Relaxed structures: W(110) on SiO2(001) (α-cristobalite structure)

The metal film is strained to fit the substrate, and the learned potential PET-MAD placed it. DFT then relaxed the substrate's upper half and the film's two nearest planes, with the rest of the film rigid.

The interface (48 O, 24 Si and 44 W atoms), relaxed in r2SCAN+rVV10:
116
Lattice="4.8969 0 0 0 14.6908 0 0 0 32.4434" pbc="T T F"
O 1.147 1.602 5.5
O 1.147 6.499 5.5
O 1.147 11.396 5.5
Si 1.541 2.886 6.191
Si 1.541 7.783 6.191
Si 1.541 12.68 6.191
O 3.012 3.51 6.319
O 3.012 8.407 6.319
O 3.012 13.304 6.319
O 0.602 3.777 7.143
O 0.602 8.673 7.143
O 0.602 13.57 7.143
Si 3.949 3.969 7.555
Si 3.949 8.866 7.555
Si 3.949 13.763 7.555
O 3.718 0.605 7.981
O 3.718 5.502 7.981
O 3.718 10.399 7.981
O 3.603 3.058 8.854
O 3.603 7.955 8.854
O 3.603 12.852 8.854
Si 3.369 1.516 9.265
Si 3.369 6.412 9.265
Si 3.369 11.309 9.265
O 1.819 1.313 9.672
O 1.819 6.21 9.672
O 1.819 11.107 9.672
O 4.269 1.137 10.552
O 4.269 6.034 10.552
O 4.269 10.931 10.552
Si 0.919 0.921 10.955
Si 0.919 5.818 10.955
Si 0.919 10.715 10.955
O 1.147 4.272 11.357
O 1.147 9.169 11.357
O 1.147 14.066 11.357
O 1.341 1.834 12.221
O 1.242 6.728 12.252
O 1.226 11.615 12.257
Si 1.623 3.374 12.626
Si 1.47 8.274 12.66
Si 1.42 13.163 12.666
O 3.17 3.568 13.068
O 3.014 8.452 13.086
O 2.963 13.369 13.064
O 0.754 3.788 13.908
O 0.554 8.73 13.914
O 0.484 13.548 13.932
Si 4.11 3.939 14.345
Si 3.905 8.871 14.363
Si 3.829 13.746 14.363
O 3.493 0.573 14.799
O 3.862 5.471 14.783
O 3.529 10.375 14.809
O 3.918 2.992 15.635
O 3.63 7.933 15.643
O 3.405 12.817 15.614
Si 3.886 1.448 16.108
Si 3.488 6.383 16.057
Si 3.093 11.305 16.055
O 1.958 6.078 16.46
O 1.548 11.053 16.491
O 0.393 0.809 16.61
O 2.783 1.431 17.294
O 4.433 6.106 17.343
O 3.978 10.967 17.372
Si 1.101 5.94 17.835
Si 0.646 10.883 17.848
Si 1.444 0.636 17.861
O 2.05 13.779 18.17
O 1.131 4.324 18.315
O 0.694 9.233 18.434
W 1.786 7.515 19.84
W 0.994 12.829 19.853
W 0.048 3.537 19.971
W 4.101 8.874 20.009
W 3.202 14.194 19.957
W 0.476 0.893 20.139
W 2.747 2.168 20.053
W 2.258 4.856 20.058
W 4.387 6.253 20.082
W 3.667 11.545 20.063
W 1.473 10.239 20.152
W 1.847 0.189 22.29
W 4.044 1.55 22.323
W 1.381 2.885 22.279
W 3.614 4.202 22.298
W 0.937 5.556 22.267
W 3.158 6.889 22.278
W 0.506 8.224 22.269
W 2.74 9.543 22.327
W 0.071 10.908 22.297
W 2.301 12.252 22.27
W 4.536 13.565 22.281
W 0.502 0.879 24.596
W 2.728 2.214 24.596
W 0.057 3.55 24.596
W 2.282 4.885 24.596
W 4.508 6.221 24.596
W 1.837 7.556 24.596
W 4.063 8.892 24.596
W 1.392 10.227 24.596
W 3.618 11.563 24.596
W 0.947 12.899 24.596
W 3.173 14.234 24.596
W 1.837 0.211 26.831
W 4.063 1.546 26.831
W 1.392 2.882 26.831
W 3.618 4.217 26.831
W 0.947 5.553 26.831
W 3.173 6.889 26.831
W 0.502 8.224 26.831
W 2.728 9.56 26.831
W 0.057 10.895 26.831
W 2.283 12.231 26.831
W 4.508 13.566 26.831

The substrate's slab alone (48 O and 24 Si atoms), relaxed in r2SCAN+rVV10:
72
Lattice="4.8969 0 0 0 14.6908 0 0 0 32.4434" pbc="T T F"
O 1.147 1.602 5.5
O 1.147 6.499 5.5
O 1.147 11.396 5.5
Si 1.541 2.886 6.191
Si 1.541 7.783 6.191
Si 1.541 12.68 6.191
O 3.012 3.51 6.319
O 3.012 8.407 6.319
O 3.012 13.304 6.319
O 0.602 3.777 7.143
O 0.602 8.673 7.143
O 0.602 13.57 7.143
Si 3.949 3.969 7.555
Si 3.949 8.866 7.555
Si 3.949 13.763 7.555
O 3.718 0.605 7.981
O 3.718 5.502 7.981
O 3.718 10.399 7.981
O 3.603 3.058 8.854
O 3.603 7.955 8.854
O 3.603 12.852 8.854
Si 3.369 1.516 9.265
Si 3.369 6.412 9.265
Si 3.369 11.309 9.265
O 1.819 1.313 9.672
O 1.819 6.21 9.672
O 1.819 11.107 9.672
O 4.269 1.137 10.552
O 4.269 6.034 10.552
O 4.269 10.931 10.552
Si 0.919 0.921 10.955
Si 0.919 5.818 10.955
Si 0.919 10.715 10.955
O 1.147 4.272 11.357
O 1.147 9.169 11.357
O 1.147 14.066 11.357
O 1.281 1.827 12.245
O 1.288 6.72 12.242
O 1.294 11.617 12.24
Si 1.518 3.372 12.645
Si 1.527 8.265 12.64
Si 1.527 13.162 12.641
O 3.076 8.472 13.039
O 3.075 13.385 13.038
O 3.062 3.584 13.06
O 0.615 3.787 13.919
O 0.629 8.656 13.924
O 0.628 13.541 13.93
Si 3.963 3.974 14.34
Si 3.974 8.86 14.324
Si 3.973 13.746 14.331
O 3.717 0.595 14.748
O 3.737 10.404 14.723
O 3.698 5.506 14.764
O 3.659 3.04 15.623
O 3.621 7.961 15.614
O 3.587 12.838 15.605
Si 3.377 11.3 16.028
Si 3.984 1.523 16.054
Si 3.372 6.434 16.057
O 1.829 11.088 16.432
O 0.638 1.39 16.492
O 1.822 6.267 16.478
O 3.049 1.021 17.27
O 4.308 5.982 17.293
O 4.313 10.848 17.265
Si 1.575 0.407 17.353
Si 0.886 5.369 17.427
Si 0.889 10.234 17.414
O 1.149 13.779 17.956
O 1.278 4.083 18.117
O 1.282 8.971 18.146

The substrate's slab alone (48 O and 24 Si atoms), relaxed in r2SCAN+rVV10:
72
Lattice="4.8969 0 0 0 14.6908 0 0 0 32.4434" pbc="T T F"
O 1.147 1.602 5.5
O 1.147 6.499 5.5
O 1.147 11.396 5.5
Si 1.541 2.886 6.191
Si 1.541 7.783 6.191
Si 1.541 12.68 6.191
O 3.012 3.51 6.319
O 3.012 8.407 6.319
O 3.012 13.304 6.319
O 0.602 3.777 7.143
O 0.602 8.673 7.143
O 0.602 13.57 7.143
Si 3.949 3.969 7.555
Si 3.949 8.866 7.555
Si 3.949 13.763 7.555
O 3.718 0.605 7.981
O 3.718 5.502 7.981
O 3.718 10.399 7.981
O 3.603 3.058 8.854
O 3.603 7.955 8.854
O 3.603 12.852 8.854
Si 3.369 1.516 9.265
Si 3.369 6.412 9.265
Si 3.369 11.309 9.265
O 1.819 1.313 9.672
O 1.819 6.21 9.672
O 1.819 11.107 9.672
O 4.269 1.137 10.552
O 4.269 6.034 10.552
O 4.269 10.931 10.552
Si 0.919 0.921 10.955
Si 0.919 5.818 10.955
Si 0.919 10.715 10.955
O 1.147 4.272 11.357
O 1.147 9.169 11.357
O 1.147 14.066 11.357
O 1.301 1.824 12.239
O 1.301 6.721 12.239
O 1.301 11.618 12.239
Si 1.528 3.37 12.64
Si 1.528 8.267 12.64
Si 1.528 13.164 12.64
O 3.076 3.586 13.044
O 3.076 8.483 13.044
O 3.076 13.38 13.044
O 0.629 3.761 13.924
O 0.629 8.658 13.924
O 0.629 13.555 13.924
Si 3.975 3.964 14.33
Si 3.975 8.861 14.33
Si 3.975 13.758 14.33
O 3.74 0.611 14.741
O 3.74 5.508 14.741
O 3.74 10.404 14.741
O 3.627 3.055 15.615
O 3.627 7.952 15.615
O 3.627 12.848 15.615
Si 3.396 1.52 16.041
Si 3.396 6.417 16.041
Si 3.396 11.314 16.041
O 1.848 1.327 16.454
O 1.848 6.224 16.454
O 1.848 11.121 16.454
O 4.334 1.06 17.274
O 4.334 5.957 17.274
O 4.334 10.854 17.274
Si 0.907 0.433 17.401
Si 0.907 5.33 17.401
Si 0.907 10.227 17.401
O 1.299 4.039 18.086
O 1.299 8.936 18.086
O 1.299 13.833 18.086

The strained film alone (44 W atoms), relaxed in r2SCAN+rVV10:
44
Lattice="4.8969 0 0 0 14.6908 0 0 0 32.4434" pbc="T T F"
W 0.009 0.622 20.177
W 2.235 1.958 20.177
W 4.461 3.293 20.177
W 1.79 4.629 20.177
W 4.016 5.965 20.177
W 1.345 7.3 20.177
W 3.571 8.636 20.177
W 0.9 9.971 20.177
W 3.125 11.307 20.177
W 0.454 12.642 20.177
W 2.68 13.978 20.177
W 3.565 1.293 22.422
W 0.894 2.628 22.422
W 3.12 3.964 22.422
W 0.449 5.299 22.422
W 2.675 6.635 22.422
W 0.004 7.97 22.422
W 2.23 9.306 22.422
W 4.456 10.641 22.422
W 1.785 11.977 22.422
W 4.011 13.312 22.422
W 1.34 14.648 22.422
W 0.003 0.625 24.726
W 2.229 1.96 24.726
W 4.455 3.296 24.726
W 1.784 4.631 24.726
W 4.01 5.967 24.726
W 1.338 7.302 24.726
W 3.564 8.638 24.726
W 0.893 9.973 24.726
W 3.119 11.309 24.726
W 0.448 12.644 24.726
W 2.674 13.98 24.726
W 3.564 1.292 26.961
W 0.893 2.628 26.961
W 3.119 3.963 26.961
W 0.448 5.299 26.961
W 2.674 6.634 26.961
W 0.003 7.97 26.961
W 2.229 9.306 26.961
W 4.455 10.641 26.961
W 1.784 11.977 26.961
W 4.01 13.312 26.961
W 1.338 14.648 26.961
